Relaxed surfaces of Ba2Mg3H10 (C2/m)

Miller indices refer to the conventional cell with roughly a = 18.0 Å, b = 5.9 Å, c = 7.9 Å, beta = 112.0°. A slab's termination, or an adsorbate's site, needn't be the most stable one. Unless it was free, the lattice is the bulk crystal's, which may come from another functional.

A (10-1) slab (12 Ba, 60 H and 18 Mg atoms), relaxed in r2SCAN:
90
Lattice="5.8348 0 0 0 16.6787 0 0 0 27.5264" pbc="T T F"
H 2.885 12.586 7.489
H 2.885 0.518 8.632
H 5.803 0.856 8.626
H 1.319 5.988 8.555
H 4.452 5.988 8.556
Mg 2.885 14.003 8.614
Ba 2.885 10.471 9.039
H 5.803 10.749 9.049
H 1.342 14.888 8.979
H 4.429 14.887 8.979
Mg 5.803 7.092 9.141
Ba 5.802 3.637 9.207
H 2.886 3.836 9.557
Mg 1.404 0.057 9.659
Mg 4.367 0.057 9.659
H 1.258 8.401 9.827
H 4.512 8.4 9.827
H 2.885 12.833 10.161
H 1.339 1.779 10.599
H 4.432 1.779 10.6
Ba 5.803 13.213 10.593
Ba 2.885 6.323 10.677
H 5.805 6.03 10.761
Mg 5.803 9.638 10.797
H 5.803 16.149 10.892
H 2.885 16.173 10.983
Mg 2.885 2.74 11.093
H 1.398 10.834 11.151
H 4.372 10.833 11.151
H 1.394 4.042 11.751
H 4.378 4.041 11.75
Mg 5.803 5.244 12.538
H 2.885 8.513 12.525
H 5.803 8.58 12.533
H 1.508 14.021 12.489
H 4.262 14.021 12.49
Mg 2.885 15.306 12.7
Ba 5.803 1.658 12.872
H 2.885 2.056 12.896
H 1.477 6.278 13.046
H 4.294 6.278 13.045
Ba 2.885 11.751 13.086
H 5.803 12.026 13.449
Mg 1.449 8.071 13.763
Mg 4.321 8.071 13.763
H 1.611 16.411 13.763
H 4.16 16.411 13.763
H 5.803 4.117 14.078
Ba 2.885 4.392 14.44
H 1.477 9.865 14.481
H 4.294 9.865 14.481
H 2.885 14.087 14.63
Ba 5.803 14.485 14.654
Mg 2.885 0.837 14.826
H 1.508 2.122 15.037
H 4.262 2.122 15.037
H 2.885 7.63 15.001
H 5.803 7.563 14.994
Mg 5.803 10.898 14.988
H 1.394 12.101 15.775
H 4.378 12.101 15.776
H 1.398 5.309 16.375
H 4.372 5.309 16.375
Mg 2.885 13.403 16.433
H 2.885 16.649 16.543
H 5.803 16.672 16.635
Mg 5.803 6.505 16.73
Ba 2.885 9.82 16.85
H 5.805 10.113 16.766
Ba 5.803 2.93 16.933
H 1.339 14.363 16.927
H 4.432 14.363 16.927
H 2.885 3.31 17.366
H 1.258 7.742 17.699
H 4.512 7.742 17.7
Mg 1.404 16.086 17.867
Mg 4.367 16.086 17.867
H 2.886 12.307 17.969
Ba 5.802 12.506 18.319
Mg 5.803 9.051 18.385
H 1.342 1.255 18.547
H 4.429 1.255 18.547
H 5.803 5.393 18.478
Ba 2.885 5.671 18.487
Mg 2.885 2.14 18.912
H 5.803 15.287 18.9
H 2.885 15.625 18.895
H 1.319 10.154 18.972
H 4.452 10.155 18.97
H 2.885 3.557 20.037

A (10-1) slab (12 Ba, 60 H and 18 Mg atoms), relaxed in r2SCAN with the first 30 atoms held:
90
Lattice="5.8348 0 0 0 16.6787 0 0 0 26.8658" pbc="T T F"
H 1.459 12.643 11.809
H 4.376 12.643 11.809
H 0 0.461 12.529
H 1.378 5.923 12.469
H 4.457 5.923 12.469
Mg 2.917 13.873 12.501
H 2.917 0.465 12.56
Mg 0 7.186 12.763
Ba 2.917 10.314 12.912
H 0 10.649 12.904
Ba 0 3.634 13.048
H 1.404 14.899 13.044
H 4.431 14.899 13.044
H 2.917 3.907 13.446
Mg 1.434 0 13.763
Mg 4.401 0 13.763
H 1.277 8.339 13.763
H 4.558 8.339 13.763
H 2.917 12.772 14.081
H 1.404 1.78 14.482
H 4.431 1.78 14.482
Ba 0 13.044 14.478
H 0 6.03 14.622
Ba 2.917 6.365 14.615
Mg 0 9.492 14.763
Mg 2.917 2.806 15.025
H 0 16.218 14.997
H 2.917 16.214 14.967
H 1.378 10.756 15.057
H 4.457 10.756 15.057
H 1.303 4.533 8.246
H 4.532 4.533 8.246
H 1.578 14.52 8.547
H 4.257 14.52 8.547
Mg 0 5.763 8.773
H 2.917 9.476 8.759
H 0 9.443 8.935
Ba 0 2.477 9.016
H 2.917 2.389 9.062
Mg 2.917 15.654 9.127
H 1.405 6.938 9.196
H 4.43 6.938 9.196
Ba 2.917 12.173 9.163
H 0 12.436 9.575
Mg 1.476 8.691 9.823
Mg 4.359 8.691 9.823
H 1.616 0.19 9.888
H 4.218 0.19 9.888
Ba 2.917 5.01 10.269
H 0 4.71 10.453
Ba 0 14.894 10.614
H 1.62 10.457 10.719
H 4.215 10.457 10.719
H 2.917 14.571 10.748
Mg 2.917 1.484 10.753
H 2.917 8.237 11.114
Mg 0 11.303 11.06
H 1.491 2.648 11.226
H 4.343 2.648 11.226
H 0 8.296 11.217
H 1.524 3.998 15.929
H 4.311 3.998 15.929
Mg 0 5.266 16.411
H 1.5 13.909 16.48
H 4.335 13.909 16.48
Mg 2.917 15.168 16.603
H 2.917 8.505 16.698
H 0 8.898 16.747
Ba 0 1.743 16.798
H 2.917 2.014 16.811
Ba 2.917 11.598 16.907
H 1.478 6.28 17.017
H 4.357 6.28 17.017
H 1.631 16.327 17.638
H 4.204 16.327 17.638
H 0 11.975 17.748
Mg 1.548 7.92 17.919
Mg 4.287 7.92 17.919
H 0 4.232 18.034
Ba 2.917 4.322 18.3
Mg 0 10.193 18.256
Mg 2.917 0.926 18.384
Ba 0 14.457 18.443
H 1.711 9.855 18.577
H 4.124 9.855 18.577
H 2.917 14.026 18.64
H 1.552 1.975 19.018
H 4.283 1.975 19.018
H 2.917 7.145 19.014
H 0 7.972 18.969

A (11-2) slab (16 Ba, 80 H and 24 Mg atoms), relaxed in r2SCAN with the first 55 atoms held:
120
Lattice="9.4306 0 0 -3.0391 12.5192 0 0 0 29.624" pbc="T T F"
H 5.866 9.564 12.126
H 4.614 12.013 12.135
H 4.339 0.779 12.189
Mg 4.054 10.145 12.382
H 0.922 4.045 12.496
Mg 2.718 4.893 12.613
H 2.223 10.678 12.604
Ba 1.751 1.476 12.662
H 3.493 8.304 12.68
Mg -1.994 10.468 12.72
Ba 6.424 6.996 12.872
H 7.717 4.592 13.023
H -0.203 11.293 13.201
H 4.348 5.475 13.379
Ba 5.64 3.072 13.53
H 8.571 1.763 13.722
Ba 0.882 8.591 13.74
Mg 1.588 12.118 13.682
Mg -0.084 5.174 13.789
H -2.628 11.908 13.798
H 1.712 6.022 13.906
Mg 4.972 12.442 14.02
H -1.706 9.288 14.213
H 6.198 0.503 14.276
H 2.938 3.571 14.344
H 4.412 10.573 14.267
H -0.861 6.726 14.544
H 3.739 1.033 14.812
H 5.3 7.859 15.08
H 1.279 1.562 15.348
H 1.501 11.014 15.28
H 0.027 4.011 15.357
H 6.145 5.297 15.411
Mg 8.898 2.143 15.604
H 2.727 8.562 15.718
H 7.067 2.677 15.826
Mg 4.523 9.411 15.835
H 8.337 0.302 15.902
Mg 2.851 2.466 15.942
Ba 3.556 5.994 15.884
Ba -1.201 11.513 16.094
H 0.091 9.109 16.245
H 4.641 3.291 16.423
H 6.153 9.992 16.601
Ba 7.445 7.589 16.752
Mg 6.432 4.117 16.904
H 0.945 6.281 16.944
Ba 5.726 0.589 16.962
H 2.216 3.906 17.02
Mg 1.721 9.691 17.011
H 3.517 10.54 17.128
Mg 0.385 4.44 17.242
H 3.138 1.286 17.435
H -0.175 2.571 17.489
H 8.003 5.021 17.498
H 5.91 7.403 7.885
H -1.459 11.451 8.553
H 3.998 5.079 8.709
H 2.775 7.431 8.988
Mg 5.577 6.135 9.107
H -0.486 8.98 9.143
Mg 2.256 5.648 9.219
H 1.751 3.804 9.329
H 0.425 6.127 9.32
H 6.319 4.44 9.419
Ba 6.378 9.426 9.404
H 5.433 12.024 9.355
Mg 0.812 0.201 9.634
H 5.712 0.282 9.568
Ba 4.376 2.644 9.581
H 2.497 0.948 10.078
H 7.366 6.827 10.188
Ba 0.75 10.975 10.313
Mg -0.229 7.592 10.363
Mg 7.345 0.519 10.546
Ba -0.764 4.201 10.492
H 3.694 9.797 10.486
H -0.182 1.551 10.582
H 4.97 7.248 10.554
Mg 3.147 7.906 10.775
H 6.701 2.285 11.029
H 2.59 5.996 11.082
H 1.332 8.502 11.064
H -1.884 11.611 11.162
H -1.095 9.103 11.586
H 3.569 3.381 11.821
H -0.275 6.438 12
H 4.691 8.075 17.491
H 0.945 11.282 17.668
H 5.485 5.49 17.925
H 6.291 2.938 18.398
H 3.089 6.063 18.481
H 1.837 8.543 18.473
H -1.387 9.81 18.492
H -2.319 12.398 18.495
Mg 1.263 6.674 18.862
H 7.631 0.549 19.005
H -0.577 7.181 19.029
Mg 0.09 1.572 19.115
H 0.774 4.751 19.117
Ba 5.36 10.398 19.121
Mg 4.628 7.01 19.208
H 6.463 7.757 19.345
Ba 3.654 3.605 19.371
H 4.933 1.122 19.51
Ba -0.07 11.832 19.926
H 1.732 1.803 20.037
Mg 6.617 1.877 19.979
H 4.013 8.493 20.182
H 2.659 10.794 20.2
H 8.382 2.589 20.27
Ba 7.499 5.236 20.268
Mg -1.266 8.626 20.298
Mg 2.179 8.966 20.329
H 4.913 5.625 20.415
H 1.765 7.146 20.597
H 0.404 9.476 20.724
H -2.097 10.313 20.839
H 5.833 3.17 21.017
H -1.463 7.293 21.547

A (20-1) slab (8 Ba, 40 H and 12 Mg atoms), relaxed in r2SCAN with the first 27 atoms held:
60
Lattice="5.8348 0 0 2.9174 9.4534 0 0 0 29.6735" pbc="T T F"
Ba 2.917 9.164 12.24
H 1.64 1.86 12.281
H 4.194 1.86 12.281
Ba 5.835 4.01 12.322
H 4.376 6.587 12.281
H 7.294 6.587 12.281
H 2.917 4.318 12.454
Mg 5.835 7.42 13.42
Mg 2.917 2.497 13.668
H 4.321 8.13 14.338
H 7.349 8.13 14.338
H 5.835 5.765 14.403
H 1.54 3.526 14.458
H 4.295 3.526 14.458
H 2.917 0.921 14.825
H 5.835 0.93 14.796
Ba 2.917 5.849 14.877
Mg 1.434 0 15.729
Mg 4.401 0 15.729
Ba 5.835 3.605 16.581
H 5.835 8.532 16.633
H 2.917 8.523 16.662
H 4.457 5.928 17
H 7.213 5.928 17
H 1.404 1.324 17.12
H 4.431 1.324 17.12
H 2.917 3.688 17.055
H 2.917 4.252 7.731
H 5.835 4.91 7.989
Mg 1.443 3.88 8.816
Mg 4.392 3.88 8.816
H 5.835 2.824 9.466
H 2.917 2.817 9.741
Ba 5.835 7.425 9.825
H 1.587 0.152 10.141
H 4.248 0.152 10.141
H 2.917 7.33 10.159
H 4.431 5.063 10.252
H 7.239 5.063 10.252
Mg 2.917 1.244 10.86
Mg 2.917 5.755 11.172
H 5.835 8.808 12.118
Mg 5.835 6.934 17.775
Mg 2.917 2.046 18
H 5.835 5.138 19.009
H 1.513 2.835 19.222
H 4.322 2.835 19.222
Ba 2.917 5.392 19.171
H 4.555 7.588 19.171
H 7.114 7.588 19.171
Ba 5.835 0.338 19.276
H 2.917 0.619 19.322
Mg 5.835 8.409 20.39
Mg 5.835 3.835 20.484
H 5.835 2.122 21.316
H 1.58 4.439 21.259
H 4.255 4.439 21.259
H 4.482 9.217 21.331
H 7.187 9.217 21.331
Ba 2.917 2.145 21.542

A (11-1) slab (12 Ba, 60 H and 18 Mg atoms), relaxed in r2SCAN with the first 37 atoms held:
90
Lattice="9.4306 0 0 4.5864 8.6262 0 0 0 30.2075" pbc="T T F"
Ba 8.508 1.772 12.257
H 11.351 8.368 12.306
H 8.926 6.719 12.576
H 7.423 4.48 12.766
H 5.92 2.242 12.956
H 3.495 0.593 13.226
Ba 6.338 7.188 13.275
H 2.607 3.415 13.486
H 4.997 4.828 13.549
Mg 9.214 5.066 13.521
Mg 3.167 5.24 13.955
H 0.922 1.007 14.08
H 10.785 5.683 14.409
H 13.157 7.059 14.366
Mg 2.718 1.75 14.506
H 9.127 3.445 14.59
Ba 10.226 8.344 14.676
H 7.717 1.318 14.774
H 8.325 5.974 15.104
H 4.348 2.004 15.434
Ba 6.424 3.604 15.531
H 7.524 8.503 15.618
Mg 9.346 1.571 15.702
H 3.493 4.889 15.842
H 5.866 6.265 15.799
H 1.712 2.315 16.127
Mg 4.054 6.708 16.253
Mg 7.437 6.882 16.687
H 11.653 7.12 16.659
H 4.614 8.533 16.722
Ba 10.313 4.759 16.933
H 8.569 2.729 16.982
H 6.145 1.079 17.252
H 9.228 7.467 17.442
H 7.725 5.229 17.632
H 5.3 3.58 17.902
Ba 3.556 1.549 17.951
H 6.479 2.66 7.641
H 6.329 6.133 8.551
H 0.718 0.442 8.783
H 3.329 1.841 8.803
Ba 4.527 4.243 8.758
Mg 7.512 1.996 8.934
Mg 1.529 2.023 9.322
H 9.104 2.821 9.346
H 3.74 6.607 9.38
H 11.391 3.974 9.606
Mg 5.48 7.42 9.732
H 7.28 0.55 9.987
Ba 8.401 5.404 10.139
H 10.347 7.058 10.102
H 6.614 3.103 10.37
H 7.167 7.668 10.632
H 5.749 5.48 10.908
Mg 12.081 7.231 10.894
Ba 4.629 0.648 10.991
H 4.086 3.303 11.104
H 1.702 1.892 11.191
H 4.48 7.986 11.372
Mg 2.241 3.732 11.584
H 9.832 4.13 11.935
H 12.229 5.551 11.967
Mg 5.642 3.913 12.065
H 4.457 6.367 18.14
H 6.814 7.821 18.19
Mg 10.998 8.033 18.189
H 2.713 3.996 18.716
Mg 4.991 8.161 18.684
H 0.909 1.401 18.931
H 12.578 8.59 19.099
H 10.859 6.424 19.21
Ba 7.403 2.641 19.44
Mg 4.566 4.678 19.351
H 9.477 4.293 19.492
H 5.448 0.241 19.66
H 4.655 2.747 20.057
H 6.291 4.916 20.115
Ba 8.243 6.644 20.243
Mg 11.165 4.545 20.432
H 3.029 0.652 20.468
H 5.407 7.907 20.56
H 3.458 5.407 20.735
Mg 1.222 1.291 20.815
Mg 4.699 1.245 21.215
H 1.959 2.905 21.349
H 8.921 1.391 21.405
Ba 11.99 7.797 21.536
H 10.345 5.745 21.631
H 6.426 1.633 21.701
H 9.348 8.227 22.115
